Relaxed point defects in Nb4N3 (I4/mmm)

Each is one defect in a periodic cell, named by the atoms that it adds and removes. Nearby atoms may have rearranged, and its site needn't be the most stable one. Unless it was free, the lattice is the bulk crystal's, which may come from another functional.

Zr in place of one Nb atom (N30Nb39Zr), relaxed in r2SCAN:
70
Lattice="-4.3971 0 8.6096 -8.7942 4.3971 0 -6.5956 -6.5956 -4.3048" pbc="T T T"
Nb -10.988 -4.393 -4.302
Nb -8.798 -4.38 -2.227
Nb -13.18 0.019 -2.23
N -10.989 -4.394 -2.147
N -6.59 -4.374 -2.141
Zr -15.385 -2.197 -2.109
N -13.161 -2.196 -2.141
Nb -10.984 -2.202 -2.086
N -8.781 -2.182 -2.149
Nb -6.586 -2.203 -2.08
N -10.98 -0.007 -2.148
Nb -10.989 -4.393 0.002
N -8.794 -4.392 0.002
Nb -6.593 -4.359 0.027
Nb -13.147 -2.199 0.025
Nb -8.784 -2.196 0.004
Nb -4.395 -2.197 0.004
N -13.182 0.005 0
Nb -10.987 -0.005 0.001
N -8.79 -0.002 -0.006
Nb -6.592 0.003 0.004
N -4.398 0.004 -0.011
Nb -2.21 -0.001 -0.001
Nb -8.791 2.187 -0.004
Nb -15.387 -2.198 2.055
Nb -10.993 -2.206 2.064
Nb -6.597 -2.211 2.06
Nb -10.998 2.182 2.076
Nb -6.586 2.185 2.077
Nb -13.187 -4.398 2.229
N -10.989 -4.397 2.152
Nb -8.789 -4.392 2.227
N -17.581 -2.197 2.163
N -13.189 -2.192 2.167
N -8.794 -2.195 2.159
N -4.402 -2.186 2.158
N -15.385 -0.007 2.17
Nb -13.184 0.012 2.225
N -10.99 -0.014 2.156
Nb -8.794 0.008 2.223
N -6.601 -0.015 2.159
Nb -4.397 0.01 2.217
N -2.222 0 2.162
N -8.791 2.18 2.162
Nb -10.988 -4.381 4.304
Nb -17.569 -2.195 4.306
N -15.381 -2.195 4.293
Nb -13.188 -2.194 4.307
N -10.989 -2.192 4.298
Nb -8.788 -2.196 4.31
N -6.594 -2.198 4.296
Nb -15.384 0.004 4.311
Nb -10.99 0.002 4.31
Nb -6.602 0.001 4.31
Nb -2.234 0.002 4.329
Nb -13.192 2.205 4.307
N -10.996 2.198 4.306
Nb -8.791 2.164 4.331
N -6.589 2.195 4.308
Nb -13.184 0.012 6.378
Nb -8.792 0.016 6.367
Nb -4.391 0.005 6.387
N -8.789 -2.179 6.463
Nb -6.594 -2.207 6.527
N -10.987 0 6.462
N -6.594 -0.005 6.459
N -13.19 2.206 6.455
Nb -10.99 2.198 6.531
N -8.791 2.208 6.472
N -4.391 0.002 8.587

Zr in place of one N atom (N29Nb40Zr), relaxed in r2SCAN:
70
Lattice="-4.3971 0 8.6096 -8.7942 4.3971 0 -6.5956 -6.5956 -4.3048" pbc="T T T"
Nb -9.008 -4.495 -2.487
N -11.126 -4.405 -2.156
N -13.175 -2.25 -2.161
Nb -15.415 -2.114 -2.164
Nb -13.271 -0.005 -2.171
Nb -10.961 -2.209 -2.135
N -8.735 -2.243 -2.094
N -11.033 -0.029 -2.107
Zr -7.068 -3.366 -1.059
N -8.892 -4.345 -0.079
Nb -4.463 -2.278 -0.052
Nb -8.835 -6.562 -0.003
Nb -11.013 -4.43 -0.014
Nb -13.09 -2.308 -0.047
Nb -6.612 -0.101 0.011
N -4.413 -0.058 -0.047
Nb -2.204 -0.052 -0.035
Nb -10.991 -0.011 -0.02
N -8.79 0.025 -0.032
Nb -4.435 2.144 -0.021
Nb -8.79 2.197 0.012
Nb -9.055 -2.112 0.096
N -13.076 -0.101 0.056
Nb -15.103 -0.613 0.35
Nb -6.593 -2.271 1.966
Nb -11.011 -2.209 2.038
Nb -6.644 2.138 2.049
Nb -10.991 2.203 2.025
N -4.395 -2.233 2.116
N -6.606 -0.071 2.144
N -10.99 0.003 2.12
N -2.213 -0.019 2.139
N -8.819 2.242 2.137
N -10.997 -4.401 2.166
Nb -8.78 -4.438 2.16
Nb -15.337 -2.296 2.22
N -13.157 -2.274 2.172
N -17.56 -2.176 2.183
N -8.794 -2.217 2.154
Nb -8.792 -0.001 2.205
Nb -4.413 -0.024 2.183
Nb -13.198 -4.443 2.271
N -15.395 -0.032 2.336
Nb -13.156 -0.035 2.292
N -10.989 -2.235 4.101
Nb -8.716 -2.257 4.227
N -6.557 -2.219 4.248
Nb -10.975 0.094 4.236
Nb -10.977 -4.395 4.345
Nb -17.606 -2.187 4.339
N -15.414 -2.203 4.343
Nb -13.181 -2.216 4.337
Nb -6.596 -0.019 4.289
N -6.611 2.139 4.302
Nb -13.181 2.208 4.299
Nb -8.786 2.234 4.271
N -10.982 2.256 4.268
Nb -15.349 -0.005 4.399
Nb -10.619 -1.746 6.055
Nb -13.18 -0.017 6.339
Nb -4.376 0.014 6.347
N -8.611 -2.172 6.404
N -6.556 -0.057 6.434
Nb -8.724 0.061 6.364
N -8.823 2.192 6.436
Nb -6.527 -2.237 6.472
N -11 0.226 6.491
N -13.169 2.199 6.476
Nb -11.034 2.275 6.486
N -4.402 -0.012 8.555
